Relaxed surfaces of ZrW2O8 (P213)

Miller indices refer to the conventional cell with roughly a = 9.2 Å. A slab's termination, or an adsorbate's site, needn't be the most stable one. Unless it was free, the lattice is the bulk crystal's, which may come from another functional.

A (100) slab (32 O, 8 W and 4 Zr atoms), relaxed in RPBE with the first 18 atoms held:
44
Lattice="9.3633 0 0 0 9.3633 0 0 0 25.1806" pbc="T T F"
O 1.717 0.409 10.74
O 6.354 8.971 10.837
O 4.289 1.753 10.918
O 8.955 7.513 10.873
W 6.024 1.343 11.248
W 0.838 8.525 11.752
O 1.753 3.009 12.198
O 6.532 6.399 12.182
O 4.526 4.526 12.434
O 9.207 0.156 12.746
O 6.435 1.672 12.983
O 1.851 7.646 12.999
W 5.52 5.52 13.429
W 1.343 3.339 13.933
O 8.971 2.928 14.263
O 1.672 5.074 14.344
O 4.273 6.532 14.307
O 6.399 4.273 14.441
O 0.284 4.871 7.352
O 7.626 3.028 7.497
O 3.008 6.387 7.667
W 8.705 3.962 8.468
W 3.402 5.996 9.292
O 0.611 2.854 9.385
O 7.778 5.289 9.482
O 3.146 4.16 9.603
O 5.16 6.57 9.55
O 7.046 2.364 10.3
Zr 6.997 6.907 10.34
Zr 2.293 2.466 10.365
O 2.346 6.935 10.35
Zr 6.974 2.216 14.816
Zr 2.315 7.138 14.841
O 7.028 7.11 14.83
O 2.364 2.318 14.88
O 7.828 0.522 15.578
O 0.478 7.475 15.63
O 3.097 8.756 15.698
O 5.292 1.828 15.795
W 8.084 8.049 15.888
W 4.024 0.719 16.712
O 7.69 7.658 17.514
O 2.945 1.653 17.684
O 4.966 9.174 17.828

A (100) slab with H added as an adsorbate (1 H, 32 O, 8 W and 4 Zr atoms, net moment 1 μB), relaxed in RPBE with the first 27 atoms held:
45
Lattice="9.3633 0 0 0 9.3633 0 0 0 25.1806" pbc="T T F"
O 0.284 4.871 6.102
O 7.626 3.028 6.247
O 3.008 6.387 6.417
W 8.705 3.962 7.218
W 3.402 5.996 8.042
O 0.611 2.854 8.135
O 7.778 5.289 8.232
O 5.16 6.57 8.3
O 3.146 4.16 8.353
O 7.046 2.364 9.05
Zr 2.293 2.466 9.115
O 2.346 6.935 9.1
Zr 6.997 6.907 9.09
O 1.717 0.409 9.49
O 8.955 7.513 9.623
O 6.354 8.971 9.587
O 4.289 1.753 9.668
W 6.024 1.343 9.998
W 0.838 8.525 10.502
O 1.753 3.009 10.948
O 6.532 6.399 10.932
O 4.526 4.526 11.184
O 9.207 0.156 11.496
O 6.435 1.672 11.733
O 1.851 7.646 11.749
W 5.52 5.52 12.179
W 1.343 3.339 12.683
O 8.959 2.983 13.094
O 6.419 4.293 13.195
O 1.702 5.066 13.177
O 4.298 6.468 13.158
Zr 7.013 2.264 13.525
O 2.412 2.273 13.605
Zr 2.309 7.082 13.563
O 7.098 7.161 13.613
O 3.101 8.918 14.244
O 7.791 0.575 14.396
O 5.157 1.9 14.41
O 0.534 7.575 14.467
W 8.115 8.112 14.687
W 3.722 1.014 15.17
O 2.463 2.032 16.211
O 7.671 7.728 16.31
O 4.482 0.256 16.513
H 2.523 1.873 17.168

A (100) slab with H added as an adsorbate (1 H, 32 O, 8 W and 4 Zr atoms, net moment 1 μB), relaxed in RPBE with the first 27 atoms held:
45
Lattice="9.3633 0 0 0 9.3633 0 0 0 25.1806" pbc="T T F"
O 0.284 4.871 6.102
O 7.626 3.028 6.247
O 3.008 6.387 6.417
W 8.705 3.962 7.218
W 3.402 5.996 8.042
O 0.611 2.854 8.135
O 7.778 5.289 8.232
O 5.16 6.57 8.3
O 3.146 4.16 8.353
O 7.046 2.364 9.05
Zr 2.293 2.466 9.115
O 2.346 6.935 9.1
Zr 6.997 6.907 9.09
O 1.717 0.409 9.49
O 8.955 7.513 9.623
O 6.354 8.971 9.587
O 4.289 1.753 9.668
W 6.024 1.343 9.998
W 0.838 8.525 10.502
O 1.753 3.009 10.948
O 6.532 6.399 10.932
O 4.526 4.526 11.184
O 9.207 0.156 11.496
O 6.435 1.672 11.733
O 1.851 7.646 11.749
W 5.52 5.52 12.179
W 1.343 3.339 12.683
O 8.95 3.046 13.077
O 4.317 6.53 13.097
O 6.395 4.286 13.244
O 1.778 5.026 13.264
Zr 6.994 2.302 13.525
O 2.276 2.235 13.621
Zr 2.367 7.066 13.576
O 7.103 7.295 13.718
O 8.004 0.609 14.359
O 0.509 7.581 14.452
O 5.368 1.668 14.575
O 3.216 8.641 14.577
W 8.189 8.201 14.731
W 4.248 0.501 15.549
O 7.77 7.9 16.523
O 3.237 1.411 16.611
O 5.312 8.909 16.566
H 6.834 8.17 16.77

A (100) slab (32 O, 8 W and 4 Zr atoms), relaxed in RPBE with the first 27 atoms held:
44
Lattice="9.3633 0 0 0 9.3633 0 0 0 25.1806" pbc="T T F"
O 0.284 4.871 6.102
O 7.626 3.028 6.247
O 3.008 6.387 6.417
W 8.705 3.962 7.218
W 3.402 5.996 8.042
O 0.611 2.854 8.135
O 7.778 5.289 8.232
O 5.16 6.57 8.3
O 3.146 4.16 8.353
O 7.046 2.364 9.05
Zr 2.293 2.466 9.115
O 2.346 6.935 9.1
Zr 6.997 6.907 9.09
O 1.717 0.409 9.49
O 8.955 7.513 9.623
O 6.354 8.971 9.587
O 4.289 1.753 9.668
W 6.024 1.343 9.998
W 0.838 8.525 10.502
O 1.753 3.009 10.948
O 6.532 6.399 10.932
O 4.526 4.526 11.184
O 9.207 0.156 11.496
O 6.435 1.672 11.733
O 1.851 7.646 11.749
W 5.52 5.52 12.179
W 1.343 3.339 12.683
O 8.974 2.995 13.113
O 4.281 6.459 13.125
O 6.408 4.274 13.175
O 1.76 5.021 13.223
O 2.335 2.245 13.574
Zr 6.979 2.219 13.568
Zr 2.326 7.122 13.598
O 7.032 7.117 13.563
O 7.834 0.522 14.319
O 0.485 7.467 14.371
O 5.295 1.832 14.543
O 3.121 8.731 14.454
W 8.09 8.047 14.625
W 4.027 0.719 15.458
O 7.684 7.656 16.247
O 2.926 1.657 16.4
O 4.968 9.203 16.598
